Relaxed point defects in Be2Si2As3P (C2)

Each is one defect in a periodic cell, named by the atoms that it adds and removes. Nearby atoms may have rearranged, and its site needn't be the most stable one. Unless it was free, the lattice is the bulk crystal's, which may come from another functional.

One interstitial As atom (As19Be12P6Si12, charge +3), loosely relaxed in r2SCAN:
49
Lattice="-3.5327 7.9245 -4.717 3.5327 7.9245 4.717 4.7008 0 -9.4464" pbc="T T T"
As 2.42 4.023 -10.725
As 2.315 9.277 -10.541
Be 0.586 7.944 -10.128
Be 3.068 5.349 -8.821
Be 2.953 10.559 -8.826
As 1.154 6.7 -8.334
Si 5.225 13.357 -7.77
Si 5.307 2.71 -7.658
Si 5.297 7.971 -7.667
P 3.518 9.277 -7.171
P 3.577 4.042 -7.059
P 3.529 14.659 -7.097
Si 1.806 13.312 -6.58
Si 1.811 7.979 -6.461
Si 1.844 2.656 -6.389
As -0.067 3.993 -5.786
As 5.821 6.624 -5.832
As -0.016 9.277 -5.807
Be 4.116 10.391 -5.51
Be 4.109 5.293 -5.343
Be -1.756 7.942 -5.327
As 2.353 6.53 -4.704
As 2.228 11.928 -4.685
As 2.382 1.225 -4.64
Be 0.609 5.263 -4.058
Be 6.543 7.889 -4.144
Be 0.576 10.487 -4.034
As 4.723 11.835 -3.867
As 4.772 3.987 -3.649
As -1.106 6.639 -3.633
As 4.769 9.171 -3.557
Si 2.949 2.71 -2.911
Si 2.847 7.951 -2.905
Si 2.787 13.394 -2.832
P 1.208 4.046 -2.365
P 1.172 9.333 -2.33
P 1.093 14.704 -2.296
Si -0.438 2.618 -1.813
Si -0.561 7.991 -1.797
Si -0.579 13.275 -1.784
As 3.509 6.618 -1.079
Be 1.786 5.248 -0.657
Be 1.741 10.554 -0.637
As 0.029 1.274 0.029
As 0.059 6.575 -0.029
As -0.005 11.837 -0.019
Be 4.123 7.912 0.642
As 2.427 4.007 1.082
As 2.404 9.268 1.066

One interstitial As atom (As19Be12P6Si12, charge -1), loosely relaxed in r2SCAN:
49
Lattice="-3.5327 7.9245 -4.717 3.5327 7.9245 4.717 4.7008 0 -9.4464" pbc="T T T"
As 2.304 4.009 -10.59
As 2.256 9.333 -10.561
Be 0.571 7.914 -10.076
As 4.641 11.852 -9.459
Be 2.944 5.29 -8.82
Be 2.92 10.557 -8.795
As 1.223 6.616 -8.332
As 1.218 11.925 -8.274
P 2.959 3.248 -7.772
Si 5.273 2.816 -7.664
Si 5.253 7.993 -7.666
Si 5.247 13.289 -7.709
P 3.53 9.334 -7.085
P 3.532 14.643 -7.081
As 4.314 4.885 -6.997
Si 1.813 7.977 -6.509
Si 1.809 13.293 -6.469
Si 1.508 2.497 -6.409
As -0.004 9.283 -5.821
As 5.985 6.812 -5.738
Be -1.727 7.897 -5.425
Be 4.128 10.537 -5.366
Be 4.216 5.562 -5.004
As 2.261 6.531 -4.685
As 2.422 11.838 -4.731
As 2.319 1.197 -4.643
Be 0.544 5.242 -4.055
Be 0.69 10.582 -4.127
Be 6.57 8.064 -3.997
As -1.03 11.894 -3.681
As -1.143 6.66 -3.646
As 4.586 9.156 -3.62
Si 2.884 2.712 -2.919
Si 2.769 7.934 -2.911
Si 2.927 13.247 -2.926
P 1.159 4.047 -2.356
P 1.145 9.398 -2.381
P 1.2 14.589 -2.37
Si -0.551 2.68 -1.79
Si -0.583 8.081 -1.839
Si -0.548 13.277 -1.817
As 3.457 6.621 -1.077
As 3.382 11.912 -1.041
Be 1.747 5.258 -0.64
Be 1.669 10.566 -0.632
As -0.027 6.617 -0.084
As 0.127 1.266 -0.029
Be 4.09 7.878 0.683
As 2.373 9.278 1.075

One interstitial As atom (As19Be12P6Si12, charge -3), loosely relaxed in r2SCAN:
49
Lattice="-3.5327 7.9245 -4.717 3.5327 7.9245 4.717 4.7008 0 -9.4464" pbc="T T T"
As 2.355 3.92 -10.459
As 2.241 9.309 -10.405
Be 0.519 7.935 -10.012
As 4.673 6.579 -9.43
As 4.689 11.864 -9.429
Be 2.972 5.277 -8.718
Be 2.955 10.579 -8.738
As 3.588 1.805 -8.55
As 1.219 6.613 -8.343
Si 5.316 8.038 -7.656
Si 5.21 13.263 -7.584
Si 5.123 2.927 -7.345
P 3.612 9.355 -7.084
P 3.444 14.562 -6.966
P 3.51 4.396 -6.802
Si 1.972 2.683 -6.638
Si 1.941 7.987 -6.538
Si 1.731 13.216 -6.437
As 0.114 9.217 -5.875
As 5.926 6.738 -5.776
Be -1.605 7.743 -5.528
Be 4.093 10.479 -5.321
Be 4.152 5.47 -5.145
As 2.317 1.309 -4.723
As 2.284 6.573 -4.705
As 2.316 11.736 -4.704
Be 0.52 5.342 -4.232
Be 0.513 10.512 -4.081
Be 6.203 7.791 -3.845
As 4.715 3.985 -3.558
As -1.23 6.655 -3.612
As 4.395 9.155 -3.538
Si 2.922 13.198 -2.966
Si 2.773 2.696 -2.879
Si 2.629 7.936 -2.859
P 1.168 4.266 -2.531
P 1.218 14.563 -2.448
P 1.001 9.358 -2.329
Si -0.458 2.805 -1.999
Si -0.687 8.03 -1.76
Si -0.543 13.302 -1.792
As 3.516 11.854 -1.167
As 3.419 6.6 -1.056
Be 1.685 5.264 -0.656
Be 1.716 10.58 -0.696
As 0.885 1.667 -0.622
Be 4.13 7.938 0.602
As 2.402 9.302 0.982
As 2.295 3.97 1.11

One interstitial As atom (As19Be12P6Si12, charge +2, atomic moments summing to 0.6 μB), loosely relaxed in r2SCAN:
49
Lattice="-3.5327 7.9245 -4.717 3.5327 7.9245 4.717 4.7008 0 -9.4464" pbc="T T T"
As 2.618 4.264 -10.676
As 2.314 9.294 -10.517
Be 0.573 7.969 -10.077
As 4.707 1.311 -9.402
Be 2.972 10.595 -8.808
Be 2.997 5.387 -8.723
As 1.185 6.704 -8.325
Si 5.258 13.355 -7.767
Si 5.316 7.944 -7.709
Si 5.267 2.741 -7.615
P 3.532 9.227 -7.202
P 3.548 4.088 -7.066
P 3.565 14.648 -7.067
Si 1.792 13.344 -6.577
Si 1.797 2.759 -6.481
Si 1.78 7.983 -6.477
As -0.083 4.021 -5.805
As 5.836 6.622 -5.842
As -0.018 9.314 -5.805
Be 4.397 9.744 -5.435
Be 4.114 5.282 -5.349
Be -1.77 8.003 -5.321
As 2.359 1.304 -4.707
As 2.344 6.529 -4.715
As 2.102 12.081 -4.613
As 4.455 11.555 -4.33
Be 0.59 5.27 -4.068
Be 6.588 7.834 -4.131
Be 0.571 10.517 -4.042
As 4.776 4.003 -3.634
As -1.101 6.688 -3.649
As 4.812 8.978 -3.381
Si 2.945 2.719 -2.932
Si 2.805 7.902 -2.876
Si 2.826 13.452 -2.814
P 1.214 4.054 -2.372
P 1.175 9.35 -2.339
P 1.11 14.757 -2.282
Si -0.463 2.654 -1.814
Si -0.558 8.009 -1.784
Si -0.552 13.297 -1.791
As 3.48 6.607 -1.046
Be 1.773 5.22 -0.643
Be 1.754 10.574 -0.641
As 0.059 6.556 -0.036
As 0.008 11.852 -0.023
Be 4.14 7.952 0.646
As 2.405 3.999 1.107
As 2.405 9.293 1.071

One interstitial Be atom (As18Be13P6Si12, charge +2), relaxed in r2SCAN:
49
Lattice="-3.5327 7.9245 -4.717 3.5327 7.9245 4.717 4.7008 0 -9.4464" pbc="T T T"
As 2.331 4.034 -10.543
As 2.306 9.313 -10.535
Be 0.586 7.945 -10.097
Be 2.972 5.303 -8.811
Be 2.979 10.575 -8.799
As 1.269 6.696 -8.362
Si 5.291 2.727 -7.666
Si 5.281 8.031 -7.665
Si 5.265 13.281 -7.676
P 3.571 4.085 -7.106
P 3.548 9.369 -7.079
P 3.542 14.648 -7.093
Si 1.788 13.325 -6.603
Si 1.897 2.729 -6.482
Si 1.813 8.038 -6.516
As -0.013 4.017 -5.884
As 5.848 6.662 -5.842
As -0.02 9.317 -5.812
Be 4.131 5.294 -5.389
Be -1.765 7.962 -5.354
Be 4.131 10.614 -5.395
As 2.355 6.544 -4.766
As 2.387 11.945 -4.751
As 2.372 1.287 -4.703
Be 6.533 7.906 -4.125
Be 0.618 10.591 -4.09
Be 0.597 5.313 -4.028
As 4.767 4.006 -3.664
As -1.141 6.66 -3.637
As 4.714 9.307 -3.602
Be 2.852 10.581 -2.955
Si 2.938 13.409 -2.962
Si 2.931 2.74 -2.931
Si 2.899 7.899 -2.925
P 1.188 4.069 -2.365
P 1.183 9.288 -2.354
P 1.184 14.675 -2.35
Si -0.546 2.733 -1.794
Si -0.618 7.971 -1.765
Si -0.537 13.306 -1.795
As 3.509 6.63 -1.07
Be 1.769 5.277 -0.652
Be 1.76 10.553 -0.628
As 0.009 1.306 -0.002
As 0.033 6.576 0.008
As 0.018 11.855 -0.026
Be 4.147 7.945 0.642
As 2.427 4.018 1.094
As 2.425 9.302 1.091

One interstitial Be atom (As18Be13P6Si12, charge +1, atomic moments summing to 0.4 μB), loosely relaxed in r2SCAN:
49
Lattice="-3.5327 7.9245 -4.717 3.5327 7.9245 4.717 4.7008 0 -9.4464" pbc="T T T"
As 2.317 4.028 -10.547
As 2.317 9.301 -10.533
Be 0.593 7.946 -10.107
As 4.706 6.535 -9.41
Be 2.948 5.276 -8.792
Be 2.971 10.58 -8.801
As 1.244 6.681 -8.366
Si 5.299 2.722 -7.661
Si 5.264 8.015 -7.665
Si 5.268 13.304 -7.678
P 3.57 4.069 -7.098
P 3.542 9.369 -7.08
P 3.56 14.687 -7.128
Si 1.81 13.388 -6.617
Si 1.893 2.725 -6.476
Si 1.809 8.029 -6.521
As -0.004 4.028 -5.85
As 5.857 6.66 -5.839
As -0.023 9.311 -5.814
Be 4.129 5.299 -5.391
Be -1.762 7.95 -5.361
Be 4.119 10.604 -5.382
As 2.359 6.551 -4.761
As 2.343 11.909 -4.764
As 2.375 1.282 -4.695
Be 6.545 7.926 -4.135
Be 0.632 10.581 -4.077
Be 0.613 5.333 -4.021
As 4.771 4.035 -3.66
As -1.136 6.66 -3.631
As 4.744 9.3 -3.604
Si 2.919 13.362 -2.975
Si 2.94 2.75 -2.928
Si 2.89 7.926 -2.927
Be 2.889 10.592 -2.928
P 1.193 4.083 -2.363
P 1.163 9.32 -2.374
P 1.181 14.662 -2.357
Si -0.542 2.742 -1.802
Si -0.538 13.292 -1.803
Si -0.597 7.938 -1.739
As 3.501 6.646 -1.088
Be 1.77 5.288 -0.646
Be 1.761 10.559 -0.64
As 0.024 1.317 -0.017
As 0.019 11.856 -0.018
Be 4.139 7.941 0.642
As 2.428 4.006 1.079
As 2.411 9.296 1.09

One interstitial Si atom (As18Be12P6Si13, charge +4), loosely relaxed in r2SCAN:
49
Lattice="-3.5327 7.9245 -4.717 3.5327 7.9245 4.717 4.7008 0 -9.4464" pbc="T T T"
As 2.354 4.04 -10.553
As 2.265 9.324 -10.515
Be 0.564 7.947 -10.105
As 4.689 1.299 -9.441
Be 2.966 5.284 -8.797
Be 2.972 10.556 -8.79
As 1.291 6.722 -8.381
Si 5.305 2.708 -7.671
Si 5.261 8.004 -7.657
Si 5.258 13.258 -7.68
P 3.588 4.07 -7.116
P 3.543 9.353 -7.088
P 3.526 14.625 -7.074
Si 1.711 13.353 -6.661
Si 1.808 8.028 -6.518
Si 1.949 2.724 -6.446
As 0.024 4.079 -5.867
As 5.817 6.646 -5.829
As -0.018 9.314 -5.816
Be 4.179 10.611 -5.485
Be 4.121 5.261 -5.397
Be -1.77 7.956 -5.355
As 2.327 6.487 -4.803
As 2.489 12.007 -4.806
As 2.358 1.257 -4.688
Be 6.627 7.803 -4.146
Be 0.579 10.539 -4.082
Be 0.574 5.349 -3.92
As 4.759 3.987 -3.681
As -1.176 6.664 -3.639
As 4.607 9.355 -3.586
As -1.09 11.946 -3.61
Si 2.957 13.49 -2.972
Si 2.928 2.729 -2.935
Si 2.852 7.786 -2.929
Si 2.718 10.627 -2.898
P 1.184 4.041 -2.354
P 1.118 9.168 -2.326
P 1.159 14.682 -2.342
Si -0.55 2.717 -1.792
Si -0.54 13.297 -1.778
Si -0.73 7.902 -1.704
As 3.471 6.615 -1.044
Be 1.752 5.242 -0.65
Be 1.71 10.485 -0.565
As 0.029 6.527 0.039
As 0.008 11.84 -0.027
Be 4.132 7.941 0.648
As 2.41 9.272 1.117

One interstitial Si atom (As18Be12P6Si13, charge +2), relaxed in r2SCAN:
49
Lattice="-3.5327 7.9245 -4.717 3.5327 7.9245 4.717 4.7008 0 -9.4464" pbc="T T T"
As 2.374 4.025 -10.652
As 2.304 9.307 -10.512
Be 0.572 7.966 -10.093
As 4.717 1.293 -9.397
As 4.688 11.863 -9.438
Be 3.065 5.386 -8.807
Be 2.943 10.588 -8.79
As 1.182 6.713 -8.314
Si 5.224 13.36 -7.715
Si 5.286 2.741 -7.63
Si 5.282 8.009 -7.635
P 3.554 4.072 -7.052
P 3.519 9.325 -7.118
P 3.523 14.673 -7.066
Si 1.797 13.324 -6.533
Si 1.79 2.707 -6.417
Si 1.805 8.016 -6.446
As 5.82 6.652 -5.807
As -0.03 9.305 -5.787
As -0.081 4.016 -5.735
Be 4.076 10.48 -5.43
Be 4.102 5.311 -5.333
Be -1.767 7.957 -5.318
As 2.345 6.563 -4.685
As 2.279 11.902 -4.695
As 2.363 1.266 -4.649
Be 6.509 7.922 -4.095
Be 0.594 5.301 -4.025
Be 0.581 10.548 -4.031
Si 4.775 11.929 -3.772
As 4.752 4.012 -3.617
As -1.125 6.671 -3.599
As 4.744 9.23 -3.572
Si 2.925 2.73 -2.897
Si 2.859 7.986 -2.888
Si 2.825 13.353 -2.837
P 1.194 4.074 -2.336
P 1.171 9.369 -2.324
P 1.123 14.701 -2.298
Si -0.47 2.668 -1.774
Si -0.562 8.033 -1.775
Si -0.576 13.304 -1.765
As 3.501 6.648 -1.059
Be 1.784 5.277 -0.628
Be 1.729 10.573 -0.608
As 0.061 6.612 -0.011
Be 4.123 7.94 0.667
As 2.414 4.025 1.113
As 2.399 9.296 1.104

One interstitial Si atom (As18Be12P6Si13, charge +3, atomic moments summing to 0.6 μB), loosely relaxed in r2SCAN:
49
Lattice="-3.5327 7.9245 -4.717 3.5327 7.9245 4.717 4.7008 0 -9.4464" pbc="T T T"
As 2.331 4.024 -10.543
As 2.279 9.309 -10.518
Be 0.573 7.939 -10.096
As 4.716 6.528 -9.409
Be 2.957 5.273 -8.794
Be 2.966 10.562 -8.793
As 1.265 6.687 -8.368
Si 5.295 2.707 -7.664
Si 5.256 8.007 -7.659
Si 5.252 13.263 -7.673
P 3.579 4.065 -7.103
P 3.534 9.353 -7.084
P 3.546 14.653 -7.095
Si 1.754 13.377 -6.672
Si 1.801 8.023 -6.519
Si 1.938 2.714 -6.444
As 0.017 4.07 -5.822
As 5.828 6.646 -5.837
As -0.032 9.296 -5.819
Be 4.122 5.274 -5.392
Be -1.779 7.95 -5.354
Be 4.145 10.601 -5.441
As 2.342 6.511 -4.785
As 2.37 11.97 -4.807
As 2.364 1.258 -4.68
Be 6.597 7.846 -4.147
Be 0.569 10.553 -4.095
Be 0.604 5.356 -3.938
As 4.754 3.995 -3.675
As -1.169 6.648 -3.637
As 4.733 9.278 -3.603
Si 2.919 13.442 -2.969
Si 2.921 2.734 -2.926
Si 2.866 7.835 -2.93
Si 2.826 10.606 -2.92
P 1.179 4.054 -2.349
P 1.112 9.225 -2.345
P 1.153 14.67 -2.342
Si -0.555 2.722 -1.793
Si -0.553 13.29 -1.788
Si -0.695 7.902 -1.718
As 3.483 6.622 -1.06
Be 1.753 5.255 -0.644
Be 1.726 10.527 -0.577
As 0.002 1.305 -0.002
As 0 11.845 -0.021
Be 4.128 7.938 0.648
As 2.421 4.007 1.098
As 2.404 9.277 1.108

One interstitial Si atom (As18Be12P6Si13, charge +1, atomic moments summing to 0.4 μB), loosely relaxed in r2SCAN:
49
Lattice="-3.5327 7.9245 -4.717 3.5327 7.9245 4.717 4.7008 0 -9.4464" pbc="T T T"
As 2.38 4.035 -10.68
As 2.306 9.309 -10.508
Be 0.578 7.954 -10.083
As 4.703 1.308 -9.431
As 4.682 11.87 -9.449
Be 3.005 5.343 -8.823
Be 2.951 10.596 -8.796
As 1.182 6.699 -8.304
Si 5.271 13.365 -7.739
Si 5.259 2.734 -7.631
Si 5.279 8.005 -7.641
P 3.542 4.073 -7.055
P 3.523 9.333 -7.116
P 3.549 14.667 -7.076
Si 1.799 8.024 -6.461
Si 1.818 13.317 -6.532
Si 1.76 2.747 -6.4
As 5.824 6.653 -5.809
As -0.035 9.314 -5.793
As -0.102 4.033 -5.652
Be 4.122 10.498 -5.439
Be 4.103 5.312 -5.344
Be -1.774 7.98 -5.338
As 2.369 1.275 -4.655
As 2.348 6.571 -4.693
As 2.259 11.897 -4.675
Be 6.516 7.925 -4.092
Be 0.599 5.333 -3.988
Be 0.574 10.534 -4.026
Si 4.686 11.84 -3.751
As 4.768 4.023 -3.629
As -1.107 6.722 -3.619
As 4.745 9.216 -3.558
Si 2.948 2.746 -2.903
Si 2.869 7.976 -2.882
Si 2.855 13.329 -2.799
P 1.223 4.077 -2.335
P 1.181 9.365 -2.319
P 1.128 14.693 -2.303
Si -0.476 2.705 -1.821
Si -0.557 8.037 -1.764
Si -0.576 13.301 -1.775
As 3.51 6.632 -1.052
Be 1.783 5.266 -0.619
Be 1.721 10.578 -0.594
As 0.038 6.59 -0.003
Be 4.134 7.933 0.668
As 2.399 4.007 1.114
As 2.402 9.283 1.093

P in place of one Be atom (As18Be11P7Si12, charge +3), relaxed in r2SCAN:
48
Lattice="-3.5327 7.9245 -4.717 3.5327 7.9245 4.717 4.7008 0 -9.4464" pbc="T T T"
As 2.38 9.369 -10.571
As 2.313 3.981 -10.541
P 0.587 7.933 -10.075
As 4.688 11.842 -9.457
Be 2.992 5.264 -8.86
Be 2.939 10.597 -8.727
As 1.237 6.579 -8.255
Si 5.212 2.758 -7.739
Si 5.28 7.998 -7.659
Si 5.32 13.245 -7.66
P 3.516 4.094 -7.088
P 3.549 9.352 -7.091
P 3.515 14.604 -7.14
Si 1.783 2.747 -6.598
Si 1.82 8.064 -6.46
Si 1.744 13.269 -6.469
As -0.038 4.008 -5.811
As 5.839 6.646 -5.814
As -0.053 9.284 -5.8
Be 4.101 5.308 -5.376
Be -1.779 7.919 -5.37
Be 4.109 10.566 -5.383
As 2.269 1.331 -4.706
As 2.347 6.557 -4.726
As 2.346 11.82 -4.732
Be 0.608 5.284 -4.085
Be 6.473 7.978 -4.116
Be 0.584 10.555 -4.067
As 4.728 9.28 -3.654
As 4.757 4.039 -3.643
As -1.129 6.641 -3.648
Si 2.952 2.759 -2.872
Si 2.892 8.002 -2.939
Si 2.828 13.243 -2.939
P 1.174 4.057 -2.384
P 1.164 9.353 -2.361
P 1.159 14.623 -2.348
Si -0.545 2.708 -1.805
Si -0.508 7.938 -1.804
Si -0.576 13.282 -1.786
As 3.463 6.646 -1.102
Be 1.754 5.259 -0.655
Be 1.752 10.563 -0.651
As 0.003 1.272 -0.024
As 0.016 6.552 0.006
Be 4.092 7.859 0.653
As 2.399 3.995 1.1
As 2.413 9.295 1.078

P in place of one Be atom (As18Be11P7Si12, charge +1), relaxed in r2SCAN:
48
Lattice="-3.5327 7.9245 -4.717 3.5327 7.9245 4.717 4.7008 0 -9.4464" pbc="T T T"
As 2.476 9.375 -10.571
As 2.312 3.987 -10.546
P 0.533 7.947 -10.149
As 4.714 6.574 -9.426
Be 2.988 5.262 -8.839
Be 2.948 10.587 -8.74
As 1.245 6.591 -8.283
Si 5.255 2.736 -7.7
Si 5.237 8.02 -7.652
Si 5.317 13.197 -7.71
P 3.546 14.457 -7.266
P 3.522 4.059 -7.084
P 3.519 9.36 -7.061
Si 1.769 2.743 -6.516
Si 1.785 8.052 -6.488
Si 1.79 13.241 -6.522
As -0.054 4.025 -5.83
As 5.835 6.64 -5.834
As -0.072 9.301 -5.805
Be 4.105 5.285 -5.381
Be -1.777 7.922 -5.366
Be 4.12 10.559 -5.346
As 2.354 6.555 -4.739
As 2.355 11.83 -4.726
As 2.111 1.461 -4.57
Be 0.602 5.294 -4.08
Be 6.497 7.923 -4.12
Be 0.598 10.552 -4.066
As 4.72 3.995 -3.638
As -1.131 6.635 -3.646
As 4.784 9.272 -3.618
Si 2.945 7.98 -2.953
Si 2.848 13.285 -2.951
Si 2.859 2.805 -2.856
P 1.214 9.316 -2.383
P 1.151 14.638 -2.356
P 1.144 4.147 -2.312
Si -0.542 2.722 -1.793
Si -0.493 7.955 -1.812
Si -0.564 13.269 -1.788
As 3.519 6.647 -1.107
Be 1.767 10.534 -0.687
Be 1.76 5.324 -0.617
As 0.013 1.272 -0.012
As 0.008 11.777 -0.044
Be 4.054 7.9 0.669
As 2.408 4.011 1.081
As 2.373 9.296 1.085

P in place of one Be atom (As18Be11P7Si12, charge +2, atomic moments summing to 0.5 μB), relaxed in r2SCAN:
48
Lattice="-3.5327 7.9245 -4.717 3.5327 7.9245 4.717 4.7008 0 -9.4464" pbc="T T T"
As 2.426 9.361 -10.567
As 2.314 3.983 -10.544
P 0.561 7.931 -10.11
Be 2.995 5.26 -8.85
Be 2.941 10.589 -8.735
As 1.25 6.58 -8.269
Si 5.233 2.741 -7.715
Si 5.257 8.01 -7.653
Si 5.32 13.212 -7.691
P 3.541 14.523 -7.207
P 3.521 4.074 -7.087
P 3.533 9.357 -7.074
Si 1.774 2.75 -6.556
Si 1.803 8.055 -6.473
Si 1.769 13.258 -6.497
As -0.05 4.018 -5.823
As 5.837 6.643 -5.824
As -0.062 9.294 -5.807
Be 4.103 5.296 -5.379
Be -1.779 7.923 -5.369
Be 4.114 10.564 -5.363
As 2.351 6.556 -4.73
As 2.349 11.828 -4.728
As 2.177 1.416 -4.631
Be 0.603 5.289 -4.084
Be 6.487 7.949 -4.116
Be 0.591 10.554 -4.069
As 4.74 4.019 -3.64
As -1.132 6.638 -3.649
As 4.758 9.278 -3.635
Si 2.903 2.79 -2.864
Si 2.923 7.989 -2.944
Si 2.839 13.267 -2.944
P 1.191 9.332 -2.375
P 1.155 14.633 -2.354
P 1.155 4.106 -2.344
Si -0.545 2.714 -1.802
Si -0.499 7.944 -1.81
Si -0.57 13.277 -1.788
As 3.492 6.646 -1.1
Be 1.758 10.547 -0.673
Be 1.756 5.291 -0.633
As 0.006 1.274 -0.02
As 0.016 6.564 0.014
As -0.005 11.807 -0.033
Be 4.074 7.886 0.661
As 2.403 4 1.093
As 2.388 9.296 1.08

As in place of one Be atom (As19Be11P6Si12, charge +3), loosely relaxed in r2SCAN:
48
Lattice="-3.5327 7.9245 -4.717 3.5327 7.9245 4.717 4.7008 0 -9.4464" pbc="T T T"
As 2.45 9.419 -10.588
As 2.308 3.984 -10.542
As 0.591 7.937 -10.07
Be 3 5.251 -8.853
Be 2.949 10.607 -8.723
As 1.258 6.532 -8.193
Si 5.226 2.764 -7.746
Si 5.269 7.998 -7.659
Si 5.321 13.233 -7.674
P 3.492 14.555 -7.211
P 3.524 4.085 -7.084
P 3.541 9.349 -7.088
Si 1.774 2.757 -6.595
Si 1.738 13.253 -6.48
Si 1.819 8.06 -6.442
As -0.048 4.007 -5.803
As 5.833 6.643 -5.824
As -0.057 9.285 -5.799
Be 4.1 5.303 -5.375
Be -1.78 7.92 -5.369
Be 4.109 10.564 -5.381
As 2.201 1.371 -4.682
As 2.353 6.556 -4.714
As 2.351 11.822 -4.731
Be 0.605 5.288 -4.081
Be 6.471 7.975 -4.136
Be 0.589 10.558 -4.072
As 4.737 9.281 -3.651
As 4.745 4.024 -3.646
As -1.132 6.645 -3.647
Si 2.934 2.764 -2.866
Si 2.908 8 -2.936
Si 2.822 13.237 -2.927
P 1.165 4.069 -2.373
P 1.183 9.35 -2.371
P 1.158 14.628 -2.348
Si -0.55 2.711 -1.801
Si -0.49 7.945 -1.814
Si -0.575 13.284 -1.791
As 3.471 6.646 -1.1
Be 1.753 5.273 -0.655
Be 1.755 10.551 -0.654
As 0.006 1.273 -0.025
As 0.01 6.558 0.003
As -0.002 11.836 -0.023
Be 4.074 7.86 0.66
As 2.408 4.006 1.088
As 2.399 9.294 1.085

As in place of one Be atom (As19Be11P6Si12, charge +2, atomic moments summing to 0.5 μB), loosely relaxed in r2SCAN:
48
Lattice="-3.5327 7.9245 -4.717 3.5327 7.9245 4.717 4.7008 0 -9.4464" pbc="T T T"
As 2.5 9.435 -10.583
As 2.307 3.99 -10.545
As 0.565 7.95 -10.097
Be 3.001 5.249 -8.842
Be 2.959 10.61 -8.725
As 1.268 6.532 -8.194
Si 5.251 2.75 -7.726
Si 5.249 8.002 -7.655
Si 5.317 13.224 -7.693
P 3.488 14.486 -7.277
P 3.535 4.071 -7.084
P 3.528 9.35 -7.075
Si 1.774 2.757 -6.57
Si 1.754 13.24 -6.501
Si 1.806 8.045 -6.45
As -0.056 4.007 -5.811
As 5.828 6.64 -5.833
As -0.06 9.289 -5.802
Be 4.1 5.293 -5.373
Be -1.778 7.923 -5.369
Be 4.113 10.564 -5.369
As 2.356 6.558 -4.708
As 2.353 11.827 -4.725
As 2.128 1.423 -4.639
Be 0.601 5.288 -4.079
Be 6.478 7.952 -4.141
Be 0.594 10.558 -4.07
As 4.728 4.004 -3.641
As -1.132 6.646 -3.646
As 4.758 9.281 -3.642
Si 2.898 2.773 -2.867
Si 2.933 7.995 -2.937
Si 2.838 13.255 -2.928
P 1.204 9.335 -2.378
P 1.158 14.633 -2.353
P 1.154 4.097 -2.346
Si -0.553 2.714 -1.796
Si -0.489 7.959 -1.818
Si -0.57 13.281 -1.793
As 3.491 6.645 -1.102
Be 1.76 10.538 -0.666
Be 1.753 5.298 -0.642
As 0.009 1.273 -0.02
As 0.009 6.57 0.004
As 0.012 11.818 -0.032
Be 4.059 7.875 0.665
As 2.41 4.016 1.076
As 2.378 9.29 1.089

Be in place of one P atom (As18Be13P5Si12, charge +1), loosely relaxed in r2SCAN:
48
Lattice="-3.5327 7.9245 -4.717 3.5327 7.9245 4.717 4.7008 0 -9.4464" pbc="T T T"
As 2.311 9.296 -10.56
As 2.314 3.977 -10.545
Be 0.553 7.967 -10.127
As 4.654 11.839 -9.445
Be 2.857 5.548 -9.118
Be 2.927 10.554 -8.813
As 1.186 6.661 -8.309
Si 5.348 2.79 -7.693
Si 5.252 8.032 -7.664
Si 5.243 13.281 -7.672
Be 3.515 3.769 -7.096
P 3.523 9.363 -7.086
P 3.524 14.621 -7.086
Si 1.696 2.786 -6.48
Si 1.794 8.031 -6.508
Si 1.804 13.282 -6.499
As 5.863 6.664 -5.861
As -0.044 9.303 -5.814
Be -1.764 7.923 -5.369
Be 4.118 10.554 -5.358
Be 4.194 5.548 -5.055
As 2.32 1.291 -4.733
As 2.297 6.577 -4.719
As 2.392 11.84 -4.726
Be 0.554 5.268 -4.072
Be 0.652 10.562 -4.087
Be 6.494 7.967 -4.046
As -1.033 11.936 -3.658
As 4.734 3.978 -3.625
As -1.152 6.643 -3.623
As 4.733 9.292 -3.612
Si 2.879 2.707 -2.94
Si 2.902 8.007 -2.912
Si 2.876 13.273 -2.924
P 1.173 4.07 -2.363
P 1.173 9.355 -2.363
P 1.173 14.652 -2.362
Si -0.532 2.707 -1.787
Si -0.558 8.011 -1.815
Si -0.531 13.273 -1.8
As 3.498 6.643 -1.102
As 3.377 11.933 -1.067
Be 1.791 5.269 -0.654
Be 1.693 10.561 -0.637
As 0.025 1.292 0.007
As 0.049 6.58 -0.008
Be 4.111 7.922 0.644
As 2.39 9.302 1.089

Be in place of one P atom (As18Be13P5Si12, charge -1), relaxed in r2SCAN:
48
Lattice="-3.5327 7.9245 -4.717 3.5327 7.9245 4.717 4.7008 0 -9.4464" pbc="T T T"
As 2.33 9.246 -10.558
As 2.394 4.028 -10.367
Be 0.547 7.932 -10.093
As 4.674 11.841 -9.397
Be 2.901 10.564 -8.826
Be 3.049 5.477 -8.504
As 1.201 6.694 -8.336
Si 5.253 2.698 -7.657
Si 5.283 8.059 -7.669
Si 5.279 13.267 -7.576
Be 3.523 3.819 -7.097
P 3.525 9.382 -7.088
P 3.525 14.619 -7.089
Si 1.771 13.266 -6.604
Si 1.796 2.698 -6.523
Si 1.766 8.057 -6.512
As 5.851 6.692 -5.848
As -0.053 9.338 -5.826
Be 4.002 5.473 -5.676
Be -1.755 7.899 -5.39
Be 4.152 10.566 -5.352
As 2.297 6.585 -4.757
As 2.378 11.844 -4.782
As 2.297 1.238 -4.723
Be 0.568 5.251 -4.113
Be 6.505 7.928 -4.089
Be 0.636 10.583 -4.08
As 4.662 4.028 -3.814
As -1.134 6.625 -3.616
As 4.724 9.244 -3.623
As -1.091 11.887 -3.605
Si 2.879 2.712 -2.987
Si 2.912 13.265 -2.955
Si 2.891 7.978 -2.949
P 1.177 4.071 -2.368
P 1.176 9.339 -2.368
P 1.177 14.601 -2.368
Si -0.537 7.978 -1.781
Si -0.557 13.266 -1.777
Si -0.523 2.711 -1.744
As 3.485 6.624 -1.114
As 3.441 11.886 -1.125
Be 1.715 10.579 -0.653
Be 1.784 5.248 -0.62
As 0.056 1.234 -0.009
As 0.056 6.582 0.025
Be 4.107 7.902 0.657
As 2.404 9.338 1.096
